Relaxed structures from a DFT study of Sb on Si's site at the Frank partial of interstitial type in Si (Fd-3m)

They can include metastable forms and reference structures, such as a clean host or a free molecule. Learned potentials proposed many of the starting structures, and made any amorphous part.

The defect in the dipole's cell (SbSi623, net moment 1 μB), relaxed in r2SCAN:
624
Lattice="20.0514 -20.3168 -0.0005 20.2121 20.3168 -0.0013 0 0 15.3992" pbc="T T T"
Si 25.355 -12.394 0.02
Si 18.637 -9.761 0.018
Si 14.112 -9.148 0.004
Si 20.887 -9.018 0.039
Si 14.132 -6.759 0.043
Si 25.555 6.791 0.041
Si 18.8 9.02 0.037
Si 25.585 9.182 0.002
Si 21.05 9.769 0.016
Si 14.34 12.398 0.02
Si 25.369 -10.051 0.058
Si 27.655 -9.523 0.103
Si 27.653 -7.141 0.118
Si 20.906 -6.67 0.079
Si 29.92 -6.568 0.131
Si 23.184 -5.993 0.099
Si 16.365 -5.893 0.066
Si 23.21 -3.622 0.138
Si 16.378 -3.514 0.118
Si 11.801 -2.806 0.12
Si 18.654 -2.738 0.128
Si 21.026 2.749 0.126
Si 27.888 3.073 0.102
Si 23.3 3.533 0.115
Si 16.448 3.606 0.139
Si 23.324 5.913 0.064
Si 16.493 5.981 0.099
Si 9.775 6.562 0.132
Si 18.772 6.669 0.077
Si 12.039 7.142 0.119
Si 12.039 9.523 0.102
Si 14.323 10.055 0.058
Si 29.949 -4.173 0.171
Si 25.5 -2.945 0.162
Si 18.699 -0.366 0.191
Si 20.97 0.378 0.19
Si 14.162 2.897 0.167
Si 9.756 4.165 0.176
Si 25.318 -0.553 0.261
Si 14.173 0.477 0.28
Si 11.915 -0.292 0.424
Sb 27.75 0.337 0.466
Si 8.303 -1.338 1.472
Si 31.38 1.346 1.476
Si 6.016 -1.136 1.597
Si 33.672 1.146 1.599
Si 19.749 -19.147 1.75
Si 35.861 -1.947 1.737
Si 33.754 -1.116 1.656
Si 5.955 1.125 1.654
Si 3.845 1.956 1.738
Si 37.815 1.982 1.733
Si 22.093 18.348 1.731
Si 19.947 19.159 1.749
Si 17.557 -15.993 1.836
Si 6.395 -4.769 1.839
Si 8.512 -3.633 1.84
Si 31.184 3.65 1.845
Si 33.302 4.788 1.841
Si 22.137 16.006 1.833
Si 24.116 -16.061 1.869
Si 19.752 -15.203 1.854
Si 26.44 -13.252 1.944
Si 13.07 -13.2 1.87
Si 19.748 -12.871 1.897
Si 15.254 -12.226 1.889
Si 21.984 -12.146 1.92
Si 15.262 -9.867 1.926
Si 10.805 -9.561 1.892
Si 17.492 -9.017 1.946
Si 10.862 -7.187 1.888
Si 33.337 -4.736 1.899
Si 35.632 -4.247 1.868
Si 6.36 4.74 1.897
Si 28.834 7.226 1.892
Si 22.199 9.03 1.945
Si 28.892 9.599 1.893
Si 24.428 9.888 1.924
Si 17.71 12.153 1.918
Si 24.44 12.245 1.885
Si 19.945 12.882 1.895
Si 26.625 13.221 1.864
Si 13.256 13.256 1.945
Si 19.942 15.213 1.852
Si 28.739 -10.441 2.031
Si 22.004 -9.811 1.961
Si 24.281 -9.187 1.986
Si 31.005 -7.498 2.042
Si 24.301 -6.825 2.023
Si 17.51 -6.655 1.988
Si 26.584 -6.211 2.048
Si 12.976 -6.019 1.971
Si 19.772 -5.886 2.008
Si 12.969 -3.587 2.035
Si 19.801 -3.522 2.05
Si 15.226 -2.73 2.05
Si 24.456 2.747 2.041
Si 19.877 3.53 2.048
Si 19.914 5.894 2.005
Si 26.71 6.073 1.979
Si 13.106 6.208 2.047
Si 22.176 6.668 1.986
Si 15.386 6.827 2.021
Si 8.692 7.497 2.041
Si 15.411 9.19 1.985
Si 17.687 9.818 1.959
Si 10.955 10.441 2.031
Si 26.614 -3.803 2.09
Si 28.908 -3.208 2.149
Si 22.087 -2.795 2.071
Si 22.09 -0.417 2.132
Si 17.564 0.425 2.124
Si 17.591 2.8 2.067
Si 10.79 3.158 2.136
Si 26.701 3.648 2.064
Si 13.068 3.802 2.083
Si 15.301 -0.336 2.177
Si 24.346 0.35 2.197
Si 10.878 0.721 2.424
Si 28.893 -0.812 2.608
Si 8.828 -0.067 3.334
Si 30.924 0.087 3.372
Si 5.04 -1.929 3.544
Si 34.651 1.943 3.546
Si 32.573 -1.594 3.584
Si 2.886 -1.16 3.646
Si 36.807 1.172 3.645
Si 7.154 1.596 3.574
Si 20.761 -18.343 3.679
Si 36.851 -1.142 3.665
Si 2.846 1.154 3.663
Si 18.937 18.354 3.679
Si 20.829 -16 3.774
Si 23.046 -15.263 3.796
Si 16.462 -15.225 3.767
Si 16.422 -12.902 3.809
Si 23.075 -12.949 3.842
Si 18.637 -12.098 3.826
Si 11.95 -10.223 3.818
Si 9.713 -6.535 3.802
Si 5.19 -4.218 3.755
Si 9.735 -4.148 3.788
Si 32.255 -3.876 3.821
Si 7.443 3.882 3.819
Si 29.962 4.175 3.791
Si 34.504 4.234 3.756
Si 29.985 6.564 3.803
Si 32.113 7.73 3.798
Si 27.744 10.252 3.818
Si 21.058 12.11 3.824
Si 27.796 12.615 3.795
Si 23.271 12.918 3.806
Si 16.619 12.957 3.84
Si 23.234 15.24 3.764
Si 16.65 15.271 3.796
Si 18.866 16.011 3.773
Si 25.355 -12.394 3.87
Si 25.369 -10.051 3.909
Si 18.641 -9.757 3.868
Si 14.107 -9.155 3.854
Si 20.89 -9.012 3.889
Si 14.13 -6.764 3.893
Si 20.915 -6.661 3.929
Si 16.363 -5.895 3.917
Si 23.327 5.91 3.914
Si 16.493 5.981 3.949
Si 18.772 6.669 3.927
Si 25.555 6.798 3.901
Si 18.8 9.02 3.887
Si 25.585 9.187 3.855
Si 21.05 9.769 3.867
Si 14.323 10.055 3.908
Si 14.34 12.398 3.871
Si 27.655 -9.523 3.953
Si 27.654 -7.141 3.971
Si 29.922 -6.574 3.988
Si 23.194 -5.976 3.95
Si 29.947 -4.182 4.046
Si 23.233 -3.601 3.991
Si 16.377 -3.516 3.968
Si 25.52 -2.894 4.022
Si 11.801 -2.806 3.97
Si 18.652 -2.739 3.979
Si 18.695 -0.367 4.045
Si 20.964 0.377 4.05
Si 21.029 2.749 3.976
Si 27.899 2.831 3.97
Si 14.163 2.897 4.017
Si 23.307 3.528 3.966
Si 16.448 3.606 3.989
Si 9.756 4.165 4.026
Si 9.775 6.562 3.981
Si 12.039 7.143 3.969
Si 12.039 9.524 3.953
Si 25.508 -0.475 4.13
Si 14.173 0.477 4.13
Si 11.914 -0.292 4.274
Si 27.761 0.312 4.318
Si 8.303 -1.338 5.321
Si 6.016 -1.136 5.446
Si 31.41 1.364 5.35
Si 33.756 -1.113 5.519
Si 5.955 1.125 5.504
Si 33.694 1.149 5.458
Si 19.747 -19.146 5.599
Si 35.862 -1.948 5.594
Si 3.845 1.956 5.588
Si 37.812 1.982 5.581
Si 22.093 18.348 5.58
Si 19.947 19.159 5.599
Si 24.116 -16.061 5.718
Si 17.556 -15.992 5.686
Si 19.752 -15.202 5.704
Si 13.071 -13.199 5.72
Si 19.748 -12.871 5.747
Si 15.255 -12.225 5.738
Si 10.804 -9.566 5.742
Si 10.861 -7.191 5.737
Si 6.394 -4.768 5.689
Si 33.337 -4.734 5.749
Si 35.632 -4.247 5.719
Si 8.511 -3.633 5.69
Si 31.185 3.66 5.694
Si 6.36 4.739 5.747
Si 33.302 4.791 5.691
Si 28.832 7.214 5.737
Si 28.891 9.59 5.74
Si 24.439 12.247 5.736
Si 19.945 12.882 5.745
Si 26.624 13.222 5.715
Si 19.942 15.213 5.702
Si 22.137 16.007 5.683
Si 26.44 -13.252 5.794
Si 21.984 -12.145 5.769
Si 15.263 -9.867 5.775
Si 22.005 -9.809 5.811
Si 24.281 -9.184 5.835
Si 17.493 -9.016 5.796
Si 17.512 -6.654 5.837
Si 12.975 -6.022 5.821
Si 26.718 6.043 5.819
Si 22.177 6.666 5.836
Si 22.199 9.029 5.794
Si 15.411 9.19 5.835
Si 17.686 9.818 5.809
Si 24.427 9.889 5.776
Si 17.71 12.153 5.768
Si 13.256 13.257 5.795
Si 28.739 -10.441 5.881
Si 31.006 -7.5 5.896
Si 24.304 -6.821 5.872
Si 26.585 -6.205 5.898
Si 19.774 -5.883 5.857
Si 26.621 -3.797 5.935
Si 12.968 -3.588 5.885
Si 19.805 -3.52 5.899
Si 22.092 -2.791 5.918
Si 15.225 -2.731 5.9
Si 24.463 2.744 5.896
Si 17.592 2.8 5.917
Si 19.879 3.53 5.898
Si 26.719 3.607 5.884
Si 13.068 3.802 5.932
Si 19.914 5.893 5.855
Si 13.106 6.208 5.897
Si 15.386 6.827 5.871
Si 8.692 7.497 5.891
Si 10.956 10.439 5.883
Si 28.899 -3.151 5.99
Si 22.116 -0.415 5.973
Si 15.299 -0.337 6.028
Si 24.38 0.349 6.026
Si 17.562 0.424 5.976
Si 10.79 3.158 5.986
Si 28.815 -0.71 6.297
Si 10.877 0.721 6.274
Si 8.827 -0.067 7.184
Si 30.868 0.08 7.195
Si 5.041 -1.928 7.393
Si 32.541 -1.587 7.428
Si 7.154 1.596 7.424
Si 34.662 1.946 7.404
Si 20.761 -18.342 7.528
Si 2.886 -1.159 7.496
Si 36.855 -1.141 7.518
Si 2.846 1.154 7.512
Si 36.815 1.172 7.5
Si 18.939 18.353 7.531
Si 20.829 -16 7.624
Si 23.046 -15.262 7.646
Si 16.462 -15.223 7.617
Si 5.19 -4.217 7.605
Si 9.734 -4.149 7.638
Si 29.956 4.173 7.639
Si 34.505 4.236 7.606
Si 32.112 7.729 7.647
Si 27.795 12.611 7.643
Si 23.233 15.242 7.614
Si 16.65 15.271 7.647
Si 18.866 16.011 7.623
Si 16.423 -12.901 7.659
Si 23.075 -12.949 7.691
Si 25.355 -12.393 7.72
Si 18.637 -12.097 7.676
Si 11.95 -10.224 7.667
Si 18.642 -9.757 7.717
Si 14.107 -9.156 7.703
Si 20.891 -9.011 7.738
Si 14.13 -6.764 7.742
Si 9.712 -6.537 7.652
Si 32.251 -3.873 7.669
Si 7.443 3.881 7.669
Si 29.982 6.562 7.653
Si 25.562 6.782 7.741
Si 18.8 9.02 7.737
Si 25.587 9.176 7.701
Si 21.049 9.768 7.716
Si 27.744 10.247 7.665
Si 21.057 12.109 7.673
Si 14.34 12.399 7.72
Si 23.27 12.92 7.656
Si 16.62 12.957 7.691
Si 25.37 -10.05 7.758
Si 27.655 -9.522 7.802
Si 27.653 -7.14 7.818
Si 20.916 -6.66 7.778
Si 29.918 -6.559 7.831
Si 23.196 -5.974 7.799
Si 16.363 -5.895 7.766
Si 23.237 -3.598 7.839
Si 16.378 -3.516 7.817
Si 11.8 -2.807 7.819
Si 18.654 -2.738 7.827
Si 21.032 2.748 7.826
Si 27.893 2.825 7.817
Si 23.309 3.528 7.815
Si 16.448 3.606 7.838
Si 23.328 5.908 7.764
Si 16.493 5.981 7.798
Si 9.775 6.561 7.831
Si 18.771 6.67 7.776
Si 12.04 7.141 7.819
Si 12.039 9.521 7.803
Si 14.323 10.055 7.758
Si 29.939 -4.161 7.876
Si 25.523 -2.889 7.866
Si 18.704 -0.366 7.891
Si 20.978 0.377 7.89
Si 14.162 2.897 7.867
Si 9.755 4.165 7.876
Si 25.513 -0.469 7.977
Si 14.17 0.477 7.979
Si 11.912 -0.293 8.124
Si 27.769 0.309 8.132
Si 8.303 -1.338 9.171
Si 31.392 1.357 9.177
Si 6.016 -1.136 9.296
Si 33.679 1.149 9.301
Si 35.849 -1.946 9.439
Si 33.74 -1.113 9.358
Si 5.954 1.125 9.354
Si 3.844 1.956 9.438
Si 37.819 1.983 9.434
Si 22.096 18.348 9.431
Si 19.95 19.159 9.449
Si 19.752 -19.146 9.45
Si 17.558 -15.991 9.535
Si 6.394 -4.769 9.538
Si 8.511 -3.633 9.539
Si 31.183 3.655 9.538
Si 33.3 4.79 9.54
Si 22.137 16.006 9.533
Si 24.116 -16.061 9.568
Si 19.754 -15.201 9.553
Si 26.439 -13.252 9.644
Si 13.07 -13.199 9.568
Si 19.749 -12.87 9.596
Si 15.255 -12.225 9.588
Si 21.985 -12.144 9.619
Si 15.263 -9.867 9.625
Si 10.804 -9.565 9.591
Si 17.493 -9.016 9.645
Si 10.861 -7.19 9.586
Si 33.335 -4.733 9.596
Si 35.63 -4.246 9.568
Si 6.36 4.739 9.597
Si 28.831 7.216 9.586
Si 22.199 9.029 9.643
Si 28.891 9.591 9.589
Si 24.427 9.889 9.619
Si 17.71 12.153 9.618
Si 24.44 12.246 9.583
Si 19.945 12.881 9.595
Si 26.624 13.222 9.563
Si 13.254 13.258 9.644
Si 19.943 15.213 9.552
Si 28.739 -10.441 9.73
Si 22.005 -9.809 9.66
Si 24.281 -9.184 9.684
Si 31.004 -7.498 9.737
Si 24.304 -6.821 9.72
Si 17.512 -6.654 9.687
Si 26.585 -6.205 9.745
Si 12.975 -6.022 9.67
Si 19.774 -5.883 9.706
Si 12.968 -3.588 9.734
Si 19.805 -3.52 9.747
Si 15.225 -2.731 9.748
Si 24.463 2.743 9.747
Si 19.878 3.53 9.745
Si 26.718 3.607 9.729
Si 19.914 5.894 9.704
Si 26.719 6.043 9.669
Si 13.106 6.208 9.747
Si 22.176 6.667 9.683
Si 15.386 6.827 9.72
Si 8.692 7.496 9.741
Si 15.411 9.19 9.684
Si 17.686 9.818 9.659
Si 10.955 10.44 9.729
Si 26.622 -3.797 9.778
Si 28.9 -3.152 9.833
Si 22.092 -2.791 9.765
Si 22.116 -0.415 9.822
Si 17.561 0.424 9.82
Si 17.591 2.8 9.765
Si 10.79 3.157 9.835
Si 13.068 3.802 9.782
Si 15.299 -0.337 9.875
Si 24.38 0.349 9.871
Si 28.819 -0.71 10.116
Si 10.877 0.721 10.124
Si 8.827 -0.067 11.034
Si 30.867 0.084 11.039
Si 5.042 -1.929 11.244
Si 34.658 1.946 11.244
Si 32.538 -1.586 11.276
Si 2.888 -1.159 11.346
Si 36.812 1.172 11.345
Si 7.154 1.596 11.274
Si 20.761 -18.342 11.38
Si 36.852 -1.142 11.36
Si 2.847 1.154 11.363
Si 18.937 18.354 11.377
Si 20.829 -16 11.474
Si 23.046 -15.263 11.496
Si 16.463 -15.223 11.466
Si 16.423 -12.901 11.508
Si 23.074 -12.95 11.541
Si 18.637 -12.097 11.525
Si 11.95 -10.223 11.517
Si 9.713 -6.535 11.501
Si 5.191 -4.218 11.455
Si 9.735 -4.147 11.487
Si 32.252 -3.873 11.518
Si 7.443 3.881 11.518
Si 29.96 4.179 11.484
Si 34.507 4.236 11.453
Si 29.984 6.566 11.5
Si 32.113 7.731 11.496
Si 25.585 9.187 11.547
Si 27.744 10.252 11.513
Si 21.058 12.109 11.523
Si 27.796 12.614 11.493
Si 23.272 12.917 11.505
Si 16.619 12.958 11.54
Si 23.234 15.239 11.464
Si 16.65 15.271 11.495
Si 18.866 16.011 11.472
Si 25.354 -12.394 11.569
Si 25.369 -10.052 11.607
Si 18.641 -9.757 11.566
Si 14.107 -9.155 11.553
Si 20.891 -9.012 11.588
Si 14.13 -6.764 11.592
Si 20.915 -6.661 11.627
Si 23.194 -5.976 11.647
Si 16.363 -5.895 11.615
Si 23.325 5.911 11.613
Si 16.493 5.981 11.648
Si 18.772 6.669 11.626
Si 25.554 6.797 11.58
Si 18.8 9.02 11.587
Si 21.05 9.768 11.565
Si 14.323 10.055 11.607
Si 14.34 12.398 11.568
Si 27.654 -9.524 11.651
Si 27.652 -7.143 11.665
Si 29.919 -6.571 11.676
Si 29.942 -4.179 11.71
Si 23.234 -3.601 11.686
Si 16.376 -3.516 11.666
Si 25.52 -2.895 11.709
Si 11.801 -2.806 11.669
Si 18.652 -2.739 11.675
Si 18.694 -0.368 11.737
Si 20.963 0.377 11.729
Si 21.027 2.749 11.674
Si 27.897 2.83 11.661
Si 14.162 2.897 11.716
Si 23.303 3.53 11.659
Si 16.448 3.606 11.688
Si 9.755 4.165 11.726
Si 9.775 6.562 11.681
Si 12.039 7.143 11.668
Si 12.038 9.524 11.651
Si 25.512 -0.475 11.821
Si 14.172 0.477 11.828
Si 27.769 0.308 11.95
Si 11.914 -0.292 11.973
Si 8.304 -1.338 13.021
Si 31.399 1.368 13.02
Si 6.017 -1.136 13.147
Si 33.685 1.15 13.147
Si 33.748 -1.113 13.2
Si 5.955 1.125 13.204
Si 19.747 -19.146 13.3
Si 35.856 -1.946 13.286
Si 3.846 1.956 13.288
Si 37.812 1.982 13.283
Si 22.094 18.348 13.28
Si 19.948 19.159 13.297
Si 24.116 -16.061 13.418
Si 17.556 -15.993 13.385
Si 19.752 -15.203 13.403
Si 13.073 -13.195 13.416
Si 19.747 -12.872 13.446
Si 15.257 -12.223 13.437
Si 10.805 -9.562 13.441
Si 10.862 -7.188 13.436
Si 6.395 -4.769 13.389
Si 33.337 -4.736 13.443
Si 35.632 -4.246 13.417
Si 8.512 -3.633 13.389
Si 31.192 3.666 13.38
Si 6.36 4.74 13.447
Si 33.308 4.795 13.387
Si 28.833 7.224 13.432
Si 28.891 9.598 13.438
Si 24.441 12.245 13.434
Si 19.945 12.882 13.444
Si 26.625 13.221 13.414
Si 19.942 15.213 13.401
Si 22.137 16.006 13.383
Si 26.44 -13.252 13.494
Si 21.983 -12.146 13.468
Si 15.264 -9.865 13.474
Si 22.003 -9.812 13.51
Si 24.28 -9.188 13.534
Si 17.493 -9.016 13.495
Si 17.51 -6.655 13.536
Si 12.976 -6.02 13.52
Si 26.693 3.648 13.538
Si 26.709 6.073 13.509
Si 22.175 6.668 13.534
Si 22.199 9.03 13.494
Si 15.411 9.19 13.534
Si 17.687 9.818 13.509
Si 24.428 9.887 13.471
Si 17.71 12.153 13.467
Si 13.255 13.256 13.493
Si 28.739 -10.441 13.58
Si 31.004 -7.497 13.588
Si 24.299 -6.826 13.569
Si 26.582 -6.214 13.595
Si 19.772 -5.886 13.555
Si 26.614 -3.809 13.62
Si 12.969 -3.587 13.584
Si 19.8 -3.523 13.596
Si 22.086 -2.796 13.611
Si 15.226 -2.731 13.599
Si 24.45 2.749 13.597
Si 17.59 2.8 13.616
Si 19.877 3.53 13.596
Si 13.068 3.802 13.632
Si 19.913 5.894 13.554
Si 13.106 6.208 13.596
Si 15.386 6.827 13.57
Si 8.692 7.497 13.591
Si 10.955 10.441 13.581
Si 28.903 -3.197 13.669
Si 22.086 -0.42 13.661
Si 15.3 -0.337 13.726
Si 17.563 0.424 13.672
Si 24.34 0.351 13.687
Si 10.79 3.157 13.685
Si 28.91 -0.763 13.854
Si 10.878 0.721 13.974
Si 8.828 -0.067 14.884
Si 30.9 0.069 14.869
Si 5.041 -1.929 15.093
Si 32.561 -1.597 15.124
Si 7.155 1.596 15.124
Si 34.652 1.943 15.098
Si 20.761 -18.342 15.228
Si 2.886 -1.16 15.195
Si 36.853 -1.142 15.21
Si 2.846 1.154 15.212
Si 36.807 1.172 15.198
Si 18.938 18.354 15.226
Si 20.829 -16 15.324
Si 23.046 -15.263 15.346
Si 16.461 -15.225 15.316
Si 5.19 -4.218 15.304
Si 9.736 -4.148 15.337
Si 30.005 4.237 15.333
Si 34.504 4.234 15.305
Si 32.126 7.75 15.346
Si 27.796 12.613 15.343
Si 23.234 15.24 15.313
Si 16.65 15.271 15.345
Si 18.866 16.011 15.322
Si 16.421 -12.903 15.359
Si 23.075 -12.949 15.391
Si 18.635 -12.101 15.375
Si 11.956 -10.21 15.367
Si 9.713 -6.536 15.352
Si 32.259 -3.88 15.367
Si 7.443 3.882 15.368
Si 29.997 6.61 15.353
Si 27.745 10.249 15.366
Si 21.058 12.11 15.373
Si 23.272 12.918 15.356
Si 16.619 12.957 15.389
